Relaxed point defects in KYS2 (R-3m)

Each is one defect in a periodic cell, named by the atoms that it adds and removes. Nearby atoms may have rearranged, and its site needn't be the most stable one. Unless it was free, the lattice is the bulk crystal's, which may come from another functional.

P in place of one S atom (K12PS23Y12, charge +3), loosely relaxed in r2SCAN+rVV10:
48
Lattice="-8.0504 2.3239 -7.2667 -2.0126 -8.1338 -7.2667 -10.063 1.162 7.2667" pbc="T T T"
S -8.328 -4.951 -12.026
Y -10.242 -3.258 -10.986
P -9.656 -6.097 -10.721
S -12.115 -2.36 -9.38
S -8.157 -2.386 -9.411
S -5.862 -5.813 -9.307
K -2.101 -8.055 -7.31
K -10.096 -1.123 -7.268
K -6.052 -1.12 -7.255
K -16.157 -4.655 -7.235
K -8.02 -4.654 -7.23
K -12.138 -4.624 -7.193
K -14.149 -1.244 -7.219
S -12.2 -0.012 -5.169
S -8.089 -6.97 -5.122
S -4.141 -6.877 -5.149
S -14.154 -3.49 -5.063
S -10.04 -3.412 -5.109
S -6.092 -3.402 -5.093
S -7.974 0.372 -4.799
Y -10.436 1.225 -3.743
Y -13.903 -5.817 -3.637
Y -10.053 -5.787 -3.642
Y -6.131 -5.764 -3.648
Y -3.985 -2.403 -3.637
Y -12.096 -2.31 -3.627
Y -14.199 1.185 -3.62
Y -8.068 -2.353 -3.533
Y -16.061 -2.305 -3.482
Y -5.373 0.808 -3.469
S -2.033 -1.16 -2.158
S -10.059 -1.02 -2.213
S -12.023 -4.597 -2.141
S -8.09 -4.62 -2.111
S -5.978 -1.293 -2.059
S -14.102 -1.122 -2.121
S -16.143 2.35 -2.119
S -12.149 2.385 -2.128
K -11.988 -0.001 -0.068
K -14.07 -3.395 0.021
K -10.075 -3.418 -0.03
K -8.016 -0.075 0.028
K -4.027 -0.013 0.043
S -13.862 1.038 2.036
S -12.054 -2.289 2.097
S -9.993 1.139 2.131
S -8.112 -2.403 2.199
Y -10.061 -1.157 3.677

P in place of one S atom (K12PS23Y12, atomic moments summing to 0.5 μB), relaxed in r2SCAN+rVV10:
48
Lattice="-8.0504 2.3239 -7.2667 -2.0126 -8.1338 -7.2667 -10.063 1.162 7.2667" pbc="T T T"
Y -10.036 -3.491 -10.983
P -10.078 -5.847 -9.373
S -6.005 -5.806 -9.436
S -12.038 -2.364 -9.438
S -8.047 -2.336 -9.444
K -16.083 -4.655 -7.296
K -7.994 -4.641 -7.257
K -10.048 -1.175 -7.284
K -12.111 -4.658 -7.24
S -4.041 -6.964 -5.162
S -18.075 -3.479 -5.17
S -12.1 -0.014 -5.157
S -8.042 -6.975 -5.127
S -14.085 -3.489 -5.127
S -10.051 -3.487 -5.13
S -6.019 -3.472 -5.118
S -8.036 0.017 -5.113
Y -6.031 -5.809 -3.656
Y -12.068 -2.326 -3.655
Y -14.088 1.159 -3.654
Y -10.1 1.161 -3.683
Y -5.98 1.182 -3.682
Y -14.071 -5.81 -3.64
Y -10.046 -5.812 -3.649
Y -16.088 -2.327 -3.644
Y -8.044 -2.318 -3.645
Y -4.008 -2.333 -3.641
S -12.061 -4.65 -2.168
S -8.04 -4.645 -2.168
S -14.077 -1.16 -2.168
S -10.063 -1.164 -2.184
S -2.006 -1.168 -2.159
S -6.031 -1.143 -2.174
S -16.098 2.319 -2.166
S -12.084 2.329 -2.182
K -14.077 -3.475 -0.02
K -10.051 -3.476 -0.029
K -6.035 -3.496 -0.029
K -8.057 -0.054 0.031
K -16.094 -0.002 -0.017
K -12.047 0.014 -0.034
K -4.036 0.006 -0.026
S -12.068 -2.312 2.119
S -8.049 -2.338 2.145
S -14.066 1.15 2.133
S -10.055 1.154 2.153
Y -10.056 -1.169 3.626
K -10.058 1.16 7.249

P in place of one S atom (K12PS23Y12, charge +2, atomic moments summing to 0.5 μB), relaxed in r2SCAN+rVV10:
48
Lattice="-8.0504 2.3239 -7.2667 -2.0126 -8.1338 -7.2667 -10.063 1.162 7.2667" pbc="T T T"
Y -10.056 -3.398 -11.016
S -5.88 -5.773 -9.351
S -12.032 -2.389 -9.426
S -8.094 -2.37 -9.407
K -12.101 -4.665 -7.251
K -14.134 -1.221 -7.299
K -10.101 -1.144 -7.282
K -2.025 -8.077 -7.242
K -8.001 -4.658 -7.249
K -16.142 -4.609 -7.247
S -12.252 -0.062 -5.214
S -8.064 -6.96 -5.123
S -4.071 -6.972 -5.086
S -18.077 -3.511 -5.059
S -14.092 -3.516 -5.114
S -10.013 -3.419 -5.119
S -6.078 -3.405 -5.093
S -8.049 0.471 -4.564
Y -10.056 -5.788 -3.653
Y -10.567 1.157 -3.67
Y -13.943 -5.821 -3.633
Y -6.067 -5.762 -3.648
Y -3.997 -2.355 -3.608
Y -16.07 -2.301 -3.617
Y -12.111 -2.349 -3.644
Y -5.541 1.138 -3.65
Y -14.223 1.173 -3.635
Y -8.054 -2.326 -3.525
P -8.057 1.732 -2.807
S -10.125 -1.13 -2.179
S -12.034 -4.633 -2.142
S -8.068 -4.616 -2.147
S -1.994 -1.162 -2.137
S -14.092 -1.134 -2.15
S -5.964 -1.148 -2.144
S -16.14 2.352 -2.129
S -12.226 2.398 -2.103
K -10.064 -3.483 -0.002
K -14.057 -3.431 0.027
K -8.033 -0.085 0.018
K -16.079 0.02 -0.015
K -12.028 -0.02 -0.033
K -4.019 0.009 0.005
S -12.059 -2.32 2.136
S -13.919 1.073 2.077
S -10.01 1.142 2.128
S -8.097 -2.34 2.155
Y -10.063 -1.158 3.662
